Relaxed structures from a DFT study of AlMe3 adsorbed on TiN(111), with a full layer of NH in the places of the next N

They can include metastable forms and reference structures, such as a clean host or a free molecule. Learned potentials proposed many of the starting structures, and made any amorphous part.

A slab (AlC3H21N48O12Ti48), relaxed in r2SCAN+rVV10 with the first 48 atoms held:
133
Lattice="10.3475 0 0 -5.1737 8.9612 0 0 0 31" pbc="T T F"
O 1.725 0 5
O 6.898 0 5
O -0.862 1.494 5
O 4.311 1.494 5
O 1.725 2.987 5
O 6.898 2.987 5
O -0.862 4.481 5
O 4.311 4.481 5
O -3.449 5.974 5
O 1.725 5.974 5
O -0.862 7.468 5
O 4.311 7.468 5
Ti 3.449 0 5.95
Ti 8.623 0 5.95
Ti 0.862 1.494 5.95
Ti 6.036 1.494 5.95
Ti -1.725 2.987 5.95
Ti 3.449 2.987 5.95
Ti 0.862 4.481 5.95
Ti 6.036 4.481 5.95
Ti -1.725 5.974 5.95
Ti 3.449 5.974 5.95
Ti -4.311 7.468 5.95
Ti 0.862 7.468 5.95
N 0 0 7.17
N 5.174 0 7.17
N 2.587 1.494 7.17
N 7.761 1.494 7.17
N 0 2.987 7.17
N 5.174 2.987 7.17
N -2.587 4.481 7.17
N 2.587 4.481 7.17
N 0 5.974 7.17
N 5.174 5.974 7.17
N -2.587 7.468 7.17
N 2.587 7.468 7.17
Ti 1.725 0 8.389
Ti 6.898 0 8.389
Ti -0.862 1.494 8.389
Ti 4.311 1.494 8.389
Ti 1.725 2.987 8.389
Ti 6.898 2.987 8.389
Ti -0.862 4.481 8.389
Ti 4.311 4.481 8.389
Ti -3.449 5.974 8.389
Ti 1.725 5.974 8.389
Ti -0.862 7.468 8.389
Ti 4.311 7.468 8.389
N 3.449 0 9.611
N 8.626 0 9.613
N 0.86 1.497 9.613
N 6.036 1.491 9.612
N 3.448 2.987 9.609
N 8.621 2.986 9.608
N 0.861 4.482 9.609
N 6.034 4.479 9.609
N -1.726 5.976 9.611
N 3.453 5.976 9.612
N -4.309 7.47 9.612
N 0.866 7.469 9.61
Ti 2.587 1.492 10.835
Ti 7.764 1.493 10.832
Ti -0.011 2.999 10.838
Ti 5.17 2.984 10.831
Ti 2.586 4.482 10.825
Ti 7.757 4.481 10.831
Ti 0.003 5.982 10.828
Ti 5.186 5.979 10.843
Ti -2.588 7.471 10.836
Ti 2.585 7.471 10.832
Ti -5.169 8.958 10.84
Ti 0.001 8.955 10.838
N 4.311 1.494 12.048
N 1.723 2.991 12.045
N -0.867 4.481 12.046
N 4.31 4.481 12.046
N 1.724 5.977 12.048
N 9.483 1.494 12.052
N 6.898 2.985 12.05
N -3.452 5.979 12.052
N -0.866 7.471 12.052
N 4.331 7.468 12.061
N -3.447 8.953 12.061
N 1.726 8.959 12.053
Ti -1.724 5.933 13.217
Ti 3.447 0.032 13.281
Ti 8.628 0 13.289
Ti 0.862 1.503 13.277
Ti 6.032 1.491 13.285
Ti 3.447 3.001 13.289
Ti 8.619 2.983 13.302
Ti 0.859 4.489 13.282
Ti 6.04 4.477 13.284
Ti 3.455 5.98 13.285
Ti -4.287 7.465 13.334
Ti 0.859 7.471 13.293
N 2.587 1.52 14.319
N 5.17 2.987 14.35
N 2.581 4.487 14.349
N -0.015 5.981 14.348
N 5.168 5.961 14.325
N 0.003 0.003 14.355
N 7.76 1.488 14.357
N -0.001 2.99 14.352
N 7.758 4.479 14.35
N 2.586 7.466 14.353
N -0.005 8.958 14.358
N -2.59 7.527 14.552
H -1.734 7.102 14.95
H 2.556 1.429 15.33
H 5.207 5.98 15.34
H 10.325 0.025 15.371
H 7.742 1.476 15.371
H 0.018 2.98 15.367
H 5.161 2.986 15.365
H -2.585 4.53 15.365
H 2.579 4.476 15.364
H 0.021 5.922 15.362
H 2.576 7.445 15.368
H -0.029 8.954 15.373
Al -2.984 7.726 16.549
H 1.208 1.255 16.897
H 4.79 7.081 16.96
H -0.37 7.354 17.009
H 5.802 5.638 17.138
H -1.226 5.811 17.08
C 2.041 0.633 17.246
H 2.95 1.246 17.195
C 5.786 6.73 17.259
C -1.322 6.884 17.291
H 1.864 0.482 18.319
H 5.838 6.894 18.343
H -1.378 6.962 18.383

A slab (AlC3H21N48O12Ti48), relaxed in r2SCAN+rVV10 with the first 48 atoms held:
133
Lattice="10.3475 0 0 -5.1737 8.9612 0 0 0 31" pbc="T T F"
O 1.725 0 5
O 6.898 0 5
O -0.862 1.494 5
O 4.311 1.494 5
O 1.725 2.987 5
O 6.898 2.987 5
O -0.862 4.481 5
O 4.311 4.481 5
O -3.449 5.974 5
O 1.725 5.974 5
O -0.862 7.468 5
O 4.311 7.468 5
Ti 3.449 0 5.95
Ti 8.623 0 5.95
Ti 0.862 1.494 5.95
Ti 6.036 1.494 5.95
Ti -1.725 2.987 5.95
Ti 3.449 2.987 5.95
Ti 0.862 4.481 5.95
Ti 6.036 4.481 5.95
Ti -1.725 5.974 5.95
Ti 3.449 5.974 5.95
Ti -4.311 7.468 5.95
Ti 0.862 7.468 5.95
N 0 0 7.17
N 5.174 0 7.17
N 2.587 1.494 7.17
N 7.761 1.494 7.17
N 0 2.987 7.17
N 5.174 2.987 7.17
N -2.587 4.481 7.17
N 2.587 4.481 7.17
N 0 5.974 7.17
N 5.174 5.974 7.17
N -2.587 7.468 7.17
N 2.587 7.468 7.17
Ti 1.725 0 8.389
Ti 6.898 0 8.389
Ti -0.862 1.494 8.389
Ti 4.311 1.494 8.389
Ti 1.725 2.987 8.389
Ti 6.898 2.987 8.389
Ti -0.862 4.481 8.389
Ti 4.311 4.481 8.389
Ti -3.449 5.974 8.389
Ti 1.725 5.974 8.389
Ti -0.862 7.468 8.389
Ti 4.311 7.468 8.389
N 3.447 -0.001 9.611
N 0.86 1.496 9.61
N 6.036 1.493 9.609
N -1.725 2.988 9.609
N 3.447 2.989 9.609
N 0.861 4.484 9.611
N 6.033 4.478 9.613
N -1.725 5.975 9.611
N 3.452 5.975 9.613
N -4.309 7.466 9.612
N 0.866 7.467 9.609
N 3.453 8.96 9.613
Ti 2.583 1.496 10.831
Ti 7.761 1.495 10.825
Ti -0.004 2.993 10.831
Ti 5.164 2.978 10.837
Ti -2.586 4.484 10.834
Ti 2.589 4.482 10.832
Ti 0.001 5.983 10.84
Ti 5.18 5.979 10.842
Ti -2.588 7.466 10.837
Ti 2.586 7.467 10.832
Ti -5.163 8.958 10.842
Ti 0.002 8.955 10.828
N 4.307 1.495 12.045
N 9.484 1.494 12.045
N 6.896 2.984 12.044
N -0.863 4.482 12.049
N 1.723 8.959 12.048
N 1.725 2.991 12.05
N 4.31 4.481 12.053
N -3.447 5.984 12.062
N 1.726 5.977 12.054
N -0.866 7.465 12.053
N 4.331 7.468 12.061
N -3.452 8.958 12.052
Ti 3.45 0.047 13.219
Ti 8.629 0.002 13.284
Ti 0.868 1.505 13.284
Ti 6.033 1.493 13.281
Ti 3.445 3 13.302
Ti 8.62 2.982 13.288
Ti 0.857 4.492 13.284
Ti 6.035 4.479 13.277
Ti -1.728 5.949 13.282
Ti 3.453 5.983 13.29
Ti -4.287 7.477 13.333
Ti 0.857 7.473 13.293
N -0.006 0.015 14.325
N 2.584 1.497 14.35
N 7.755 1.489 14.349
N -0.004 2.989 14.349
N 7.76 4.455 14.32
N -0.014 8.958 14.349
N 5.172 2.986 14.352
N 2.586 4.488 14.357
N -0.005 5.979 14.359
N 5.176 5.973 14.356
N 2.586 7.472 14.353
N -2.592 7.409 14.551
H -1.735 7.834 14.949
H 7.725 4.528 15.332
H -5.143 8.939 15.339
H 5.197 0.043 15.363
H 2.59 1.431 15.363
H 7.755 1.484 15.364
H -0.013 2.972 15.364
H 5.191 2.977 15.367
H 2.566 4.482 15.371
H 5.15 5.933 15.371
H -0.027 5.968 15.374
H 2.576 7.478 15.368
Al -2.988 7.213 16.546
H 6.401 4.715 16.903
H -0.38 7.608 17.011
H 4.782 7.837 16.968
H 3.928 0.184 17.086
H 0.609 0.327 17.139
H -2.202 4.742 17.188
C 7.23 5.345 17.246
C -1.335 8.07 17.292
C -4.572 8.197 17.261
H 7.057 5.493 18.321
H -4.512 8.033 18.345
H -1.394 7.986 18.384

A slab (AlC3H21N48O12Ti48), relaxed in r2SCAN+rVV10 with the first 48 atoms held:
133
Lattice="10.3475 0 0 -5.1737 8.9612 0 0 0 31" pbc="T T F"
O 1.725 0 5
O 6.898 0 5
O -0.862 1.494 5
O 4.311 1.494 5
O 1.725 2.987 5
O 6.898 2.987 5
O -0.862 4.481 5
O 4.311 4.481 5
O -3.449 5.974 5
O 1.725 5.974 5
O -0.862 7.468 5
O 4.311 7.468 5
Ti 3.449 0 5.95
Ti 8.623 0 5.95
Ti 0.862 1.494 5.95
Ti 6.036 1.494 5.95
Ti -1.725 2.987 5.95
Ti 3.449 2.987 5.95
Ti 0.862 4.481 5.95
Ti 6.036 4.481 5.95
Ti -1.725 5.974 5.95
Ti 3.449 5.974 5.95
Ti -4.311 7.468 5.95
Ti 0.862 7.468 5.95
N 0 0 7.17
N 5.174 0 7.17
N 2.587 1.494 7.17
N 7.761 1.494 7.17
N 0 2.987 7.17
N 5.174 2.987 7.17
N -2.587 4.481 7.17
N 2.587 4.481 7.17
N 0 5.974 7.17
N 5.174 5.974 7.17
N -2.587 7.468 7.17
N 2.587 7.468 7.17
Ti 1.725 0 8.389
Ti 6.898 0 8.389
Ti -0.862 1.494 8.389
Ti 4.311 1.494 8.389
Ti 1.725 2.987 8.389
Ti 6.898 2.987 8.389
Ti -0.862 4.481 8.389
Ti 4.311 4.481 8.389
Ti -3.449 5.974 8.389
Ti 1.725 5.974 8.389
Ti -0.862 7.468 8.389
Ti 4.311 7.468 8.389
N 3.454 -0.001 9.613
N 8.625 -0.001 9.611
N 0.863 1.493 9.611
N 6.038 1.493 9.608
N -1.726 2.991 9.61
N 3.45 2.986 9.609
N 0.86 4.479 9.612
N 6.035 4.485 9.612
N -1.727 5.976 9.613
N 3.449 5.972 9.609
N -4.311 7.47 9.612
N 0.863 7.465 9.608
Ti 0.004 0.001 10.837
Ti 2.585 1.493 10.835
Ti 7.766 1.5 10.828
Ti -0.007 2.985 10.838
Ti 5.175 2.987 10.825
Ti -2.583 4.48 10.832
Ti 2.586 4.476 10.831
Ti -0.002 5.977 10.832
Ti 5.172 5.987 10.844
Ti -2.592 7.47 10.841
Ti 2.589 7.465 10.831
Ti 0.015 8.958 10.838
N 4.316 1.494 12.044
N 1.724 2.987 12.048
N 6.902 2.988 12.048
N 4.312 4.48 12.045
N 1.722 5.973 12.05
N 1.728 8.957 12.046
N -0.857 1.492 12.052
N -0.865 4.481 12.054
N -3.458 5.991 12.062
N -0.862 7.466 12.052
N 4.317 7.467 12.052
N -3.457 8.959 12.061
Ti 3.414 8.941 13.217
Ti 3.458 0.005 13.276
Ti 0.89 1.507 13.283
Ti 6.046 1.495 13.282
Ti -1.72 2.984 13.294
Ti 3.462 2.992 13.288
Ti 0.861 4.475 13.284
Ti 6.038 4.489 13.284
Ti -1.727 5.978 13.289
Ti 3.443 5.976 13.284
Ti 0.86 7.462 13.301
Ti 6.022 7.488 13.335
N 2.61 1.506 14.318
N 7.773 1.484 14.349
N 5.182 2.986 14.348
N 2.588 4.477 14.349
N 5.165 5.962 14.327
N 2.586 7.464 14.35
N 5.177 0 14.352
N 0 2.981 14.359
N 7.758 4.479 14.353
N -0.004 5.971 14.356
N -2.586 7.473 14.356
N 0.054 0.026 14.551
H 9.599 0.541 14.956
H 2.549 1.436 15.329
H 5.168 6.002 15.341
H 5.159 0.012 15.367
H 7.703 1.483 15.363
H 0.007 2.958 15.375
H 5.172 2.978 15.364
H 2.592 4.467 15.364
H 7.745 4.459 15.368
H -0.003 5.949 15.371
H -2.551 7.457 15.371
H 2.627 7.494 15.364
Al -4.747 8.742 16.547
H 3.049 0.277 16.934
H 6.432 6.214 16.922
H 9.082 1.789 17.038
H 8.207 0.255 17.062
H 2.116 1.762 17.166
H 4.682 6.314 17.167
C 2.075 0.668 17.251
C 9.172 0.725 17.294
C 5.622 6.875 17.253
H 2.019 0.471 18.329
H 5.774 7.005 18.333
H 9.258 0.692 18.387

A slab (AlC3H21N48O12Ti48), relaxed in r2SCAN+rVV10 with the first 48 atoms held:
133
Lattice="10.3475 0 0 -5.1737 8.9612 0 0 0 31" pbc="T T F"
O 1.725 0 5
O 6.898 0 5
O -0.862 1.494 5
O 4.311 1.494 5
O 1.725 2.987 5
O 6.898 2.987 5
O -0.862 4.481 5
O 4.311 4.481 5
O -3.449 5.974 5
O 1.725 5.974 5
O -0.862 7.468 5
O 4.311 7.468 5
Ti 3.449 0 5.95
Ti 8.623 0 5.95
Ti 0.862 1.494 5.95
Ti 6.036 1.494 5.95
Ti -1.725 2.987 5.95
Ti 3.449 2.987 5.95
Ti 0.862 4.481 5.95
Ti 6.036 4.481 5.95
Ti -1.725 5.974 5.95
Ti 3.449 5.974 5.95
Ti -4.311 7.468 5.95
Ti 0.862 7.468 5.95
N 0 0 7.17
N 5.174 0 7.17
N 2.587 1.494 7.17
N 7.761 1.494 7.17
N 0 2.987 7.17
N 5.174 2.987 7.17
N -2.587 4.481 7.17
N 2.587 4.481 7.17
N 0 5.974 7.17
N 5.174 5.974 7.17
N -2.587 7.468 7.17
N 2.587 7.468 7.17
Ti 1.725 0 8.389
Ti 6.898 0 8.389
Ti -0.862 1.494 8.389
Ti 4.311 1.494 8.389
Ti 1.725 2.987 8.389
Ti 6.898 2.987 8.389
Ti -0.862 4.481 8.389
Ti 4.311 4.481 8.389
Ti -3.449 5.974 8.389
Ti 1.725 5.974 8.389
Ti -0.862 7.468 8.389
Ti 4.311 7.468 8.389
N 8.626 0 9.611
N 0.861 1.496 9.61
N 6.038 1.493 9.608
N -1.724 2.991 9.613
N 3.448 2.987 9.609
N 0.86 4.484 9.613
N 6.034 4.478 9.612
N -1.726 5.976 9.611
N 3.45 5.974 9.609
N -4.311 7.467 9.611
N 0.866 7.467 9.61
N -1.725 8.96 9.611
Ti 0.008 0.004 10.839
Ti 2.581 1.493 10.829
Ti 7.761 1.495 10.829
Ti 0.002 2.987 10.832
Ti 5.17 2.976 10.835
Ti -2.587 4.49 10.84
Ti 2.587 4.482 10.829
Ti -0.006 5.982 10.843
Ti 5.175 5.976 10.835
Ti -2.588 7.468 10.836
Ti 2.594 7.466 10.833
Ti 0.003 8.959 10.83
N 6.901 0.002 12.048
N 4.314 1.489 12.046
N 6.9 2.985 12.047
N 4.309 4.478 12.046
N 1.725 5.972 12.049
N -0.86 1.495 12.05
N 1.724 2.986 12.051
N -0.87 4.499 12.061
N -3.444 5.982 12.059
N -0.863 7.464 12.052
N 4.313 7.467 12.051
N -3.448 8.956 12.054
Ti 3.49 0.02 13.225
Ti 8.636 0 13.286
Ti 0.87 1.49 13.292
Ti 6.049 1.498 13.297
Ti -1.72 2.994 13.287
Ti 3.45 2.985 13.281
Ti 0.86 4.489 13.293
Ti 6.034 4.479 13.273
Ti -1.726 5.998 13.33
Ti 3.446 5.971 13.291
Ti 6.015 7.448 13.28
Ti 0.871 7.478 13.281
N 5.181 0.004 14.341
N -2.585 4.476 14.327
N 0.01 5.976 14.341
N 5.157 5.962 14.341
N -5.169 8.96 14.348
N 2.591 1.474 14.357
N 7.767 1.497 14.353
N 0.004 2.985 14.352
N 5.175 2.986 14.35
N 2.586 4.473 14.353
N 2.589 7.467 14.351
N -2.629 7.426 14.555
H -2.762 8.374 14.948
H 7.691 4.479 15.342
H 7.771 1.482 15.368
H 2.627 1.553 15.369
H -0.006 2.971 15.367
H 5.184 2.997 15.366
H 2.583 4.473 15.368
H -0.021 6.044 15.355
H 5.207 5.965 15.355
H 2.569 7.462 15.367
H -5.149 8.943 15.363
H -0.055 8.928 15.354
Al -2.604 6.944 16.544
H 5.983 4.866 16.814
H 1.611 0.49 16.92
H -0.035 7.732 16.942
C 6.932 5.236 17.215
H 5.557 8.225 17.225
H 7.615 4.376 17.254
H -0.238 6.017 17.286
C -0.753 6.987 17.301
C -3.714 8.433 17.298
H 6.732 5.48 18.267
H -0.896 7.208 18.367
H -3.503 8.484 18.373

A slab (AlC3H21N48O12Ti48), relaxed in rev-vdW-DF2 with the first 48 atoms held:
133
Lattice="10.362 0 0 -5.181 8.9737 0 0 0 31.0434" pbc="T T F"
O 1.727 0 5.007
O 6.908 0 5.007
O -0.863 1.496 5.007
O 4.317 1.496 5.007
O 1.727 2.991 5.007
O 6.908 2.991 5.007
O -0.863 4.487 5.007
O 4.317 4.487 5.007
O -3.454 5.982 5.007
O 1.727 5.982 5.007
O -0.863 7.479 5.007
O 4.317 7.479 5.007
Ti 3.454 0 5.958
Ti 8.635 0 5.958
Ti 0.863 1.496 5.958
Ti 6.045 1.496 5.958
Ti -1.727 2.991 5.958
Ti 3.454 2.991 5.958
Ti 0.863 4.487 5.958
Ti 6.045 4.487 5.958
Ti -1.727 5.982 5.958
Ti 3.454 5.982 5.958
Ti -4.317 7.479 5.958
Ti 0.863 7.479 5.958
N 0 0 7.18
N 5.181 0 7.18
N 2.591 1.496 7.18
N 7.772 1.496 7.18
N 0 2.991 7.18
N 5.181 2.991 7.18
N -2.591 4.487 7.18
N 2.591 4.487 7.18
N 0 5.982 7.18
N 5.181 5.982 7.18
N -2.591 7.479 7.18
N 2.591 7.479 7.18
Ti 1.727 0 8.401
Ti 6.908 0 8.401
Ti -0.863 1.496 8.401
Ti 4.317 1.496 8.401
Ti 1.727 2.991 8.401
Ti 6.908 2.991 8.401
Ti -0.863 4.487 8.401
Ti 4.317 4.487 8.401
Ti -3.454 5.982 8.401
Ti 1.727 5.982 8.401
Ti -0.863 7.479 8.401
Ti 4.317 7.479 8.401
N 3.452 -0.001 9.624
N 0.862 1.498 9.623
N 6.044 1.495 9.622
N -1.728 2.992 9.622
N 3.452 2.993 9.622
N 0.862 4.49 9.624
N 6.042 4.485 9.626
N -1.727 5.984 9.624
N 3.457 5.984 9.626
N -4.315 7.477 9.625
N 0.866 7.478 9.622
N 3.458 8.973 9.626
Ti 2.586 1.499 10.846
Ti 7.772 1.496 10.841
Ti -0.004 2.997 10.847
Ti -2.59 4.49 10.85
Ti 2.593 4.489 10.847
Ti 2.59 7.478 10.847
Ti 0.003 8.968 10.844
Ti 5.172 2.983 10.852
Ti 0.002 5.992 10.855
Ti 5.187 5.987 10.857
Ti -2.591 7.478 10.854
Ti -5.171 8.971 10.858
N 4.312 1.496 12.061
N 9.497 1.496 12.061
N 1.727 2.995 12.066
N 6.905 2.987 12.06
N -0.864 4.489 12.065
N 4.315 4.488 12.067
N -3.452 5.992 12.078
N 1.728 5.986 12.069
N -0.868 7.476 12.07
N 4.338 7.479 12.078
N -3.457 8.971 12.069
N 1.726 8.972 12.064
Ti 3.455 0.046 13.238
Ti 8.639 0 13.298
Ti 0.868 1.505 13.297
Ti 6.041 1.496 13.295
Ti 3.45 3.004 13.314
Ti 8.632 2.985 13.302
Ti 0.858 4.495 13.299
Ti 6.043 4.484 13.289
Ti -1.73 5.956 13.298
Ti 3.455 5.99 13.302
Ti 0.857 7.483 13.306
Ti -4.291 7.484 13.355
N 7.77 4.461 14.345
N -0.007 0.015 14.352
N 2.588 1.499 14.376
N 7.766 1.49 14.375
N -0.004 2.992 14.375
N 5.179 2.99 14.378
N 2.589 4.493 14.383
N -0.006 5.986 14.384
N 5.181 5.979 14.38
N 2.589 7.482 14.379
N -0.016 8.97 14.376
N -2.602 7.417 14.579
H -1.743 7.853 14.983
H 5.214 0.048 15.399
H 2.596 1.446 15.399
H 7.766 1.487 15.4
H -0.012 2.977 15.4
H 5.199 2.986 15.402
H 2.571 4.49 15.407
H 7.736 4.531 15.367
H 5.149 5.935 15.404
H -0.017 5.977 15.409
H 2.579 7.487 15.403
H -5.153 8.957 15.375
Al -3.014 7.208 16.598
H 6.365 4.703 16.942
H 4.756 7.83 17.006
H 3.933 0.166 17.124
H -0.394 7.577 17.065
H 0.58 0.322 17.186
H -2.237 4.714 17.23
C 7.206 5.327 17.292
C -1.349 8.06 17.344
C -4.609 8.197 17.309
H 7.034 5.474 18.375
H -4.554 8.032 18.402
H -1.411 7.986 18.445

A slab (AlC3H21N48O12Ti48), relaxed in vdW-DF2 with the first 48 atoms held:
133
Lattice="10.6041 0 0 -5.3021 9.1834 0 0 0 31.7688" pbc="T T F"
O 1.768 0 5.124
O 7.069 0 5.124
O -0.883 1.531 5.124
O 4.418 1.531 5.124
O 1.768 3.061 5.124
O 7.069 3.061 5.124
O -0.883 4.592 5.124
O 4.418 4.592 5.124
O -3.535 6.122 5.124
O 1.768 6.122 5.124
O -0.883 7.653 5.124
O 4.418 7.653 5.124
Ti 3.534 0 6.098
Ti 8.837 0 6.098
Ti 0.883 1.531 6.098
Ti 6.186 1.531 6.098
Ti -1.768 3.061 6.098
Ti 3.534 3.061 6.098
Ti 0.883 4.592 6.098
Ti 6.186 4.592 6.098
Ti -1.768 6.122 6.098
Ti 3.534 6.122 6.098
Ti -4.418 7.653 6.098
Ti 0.883 7.653 6.098
N 0 0 7.348
N 5.302 0 7.348
N 2.651 1.531 7.348
N 7.953 1.531 7.348
N 0 3.061 7.348
N 5.302 3.061 7.348
N -2.651 4.592 7.348
N 2.651 4.592 7.348
N 0 6.122 7.348
N 5.302 6.122 7.348
N -2.651 7.653 7.348
N 2.651 7.653 7.348
Ti 1.768 0 8.597
Ti 7.069 0 8.597
Ti -0.883 1.531 8.597
Ti 4.418 1.531 8.597
Ti 1.768 3.061 8.597
Ti 7.069 3.061 8.597
Ti -0.883 4.592 8.597
Ti 4.418 4.592 8.597
Ti -3.535 6.122 8.597
Ti 1.768 6.122 8.597
Ti -0.883 7.653 8.597
Ti 4.418 7.653 8.597
N 0.881 1.532 9.846
N 6.186 1.53 9.843
N -1.768 3.063 9.846
N 3.532 3.063 9.844
N 0.882 4.596 9.849
N -1.768 6.124 9.85
N 3.537 6.123 9.849
N 0.886 7.651 9.844
N -1.77 9.181 9.848
N 3.539 9.182 9.85
N 6.183 4.589 9.852
N -4.416 7.651 9.85
Ti 2.642 1.535 11.093
Ti 7.951 1.534 11.089
Ti 5.29 3.045 11.105
Ti -0.002 3.062 11.095
Ti -2.645 4.597 11.106
Ti 2.656 4.592 11.097
Ti -0.002 6.134 11.114
Ti 5.305 6.132 11.114
Ti -2.655 7.647 11.113
Ti 2.644 7.65 11.095
Ti -5.289 9.179 11.117
Ti 0.008 9.175 11.089
N -0.883 1.531 12.337
N 4.415 1.531 12.335
N 1.768 3.063 12.344
N 7.068 3.056 12.334
N -0.884 4.597 12.346
N 4.415 4.59 12.344
N 1.767 6.125 12.346
N 1.766 9.182 12.34
N -3.53 6.136 12.367
N -0.89 7.648 12.353
N 4.433 7.653 12.353
N -3.537 9.177 12.353
Ti 3.555 0.061 13.515
Ti 0.897 1.539 13.619
Ti 6.193 1.532 13.618
Ti 8.839 3.049 13.61
Ti 3.53 3.081 13.634
Ti 0.873 4.601 13.608
Ti 6.183 4.589 13.595
Ti 3.532 6.131 13.614
Ti 0.875 7.663 13.627
Ti 3.544 9.178 13.601
Ti -1.776 6.105 13.652
Ti -4.391 7.656 13.694
N -0.005 0.017 14.674
N 5.296 0.003 14.682
N 2.653 1.534 14.686
N 7.953 1.526 14.685
N -0.004 3.06 14.687
N 5.301 3.059 14.689
N 2.649 4.597 14.694
N 7.951 4.556 14.652
N 0 6.127 14.703
N 5.292 6.109 14.688
N 2.65 7.656 14.69
N -2.69 7.553 14.934
H -1.99 8.181 15.355
H -0.014 0.025 15.691
H 5.313 0.038 15.7
H 2.674 1.5 15.706
H 7.957 1.513 15.705
H -0.011 3.054 15.707
H 5.318 3.057 15.709
H 2.627 4.6 15.714
H 7.934 4.558 15.668
H 0.007 6.131 15.723
H 5.252 6.071 15.706
H 2.648 7.668 15.71
Al -3.036 7.279 17.056
H 4.922 7.717 17.29
H 6.798 4.727 17.402
H 3.882 0.188 17.472
H -2.041 4.835 17.543
H -0.467 7.88 17.458
H 0.516 0.031 17.594
C -2.98 5.379 17.715
C 5.857 8.122 17.699
C -1.439 8.306 17.743
H -3.072 5.468 18.806
H 5.82 7.932 18.78
H -1.471 8.278 18.84
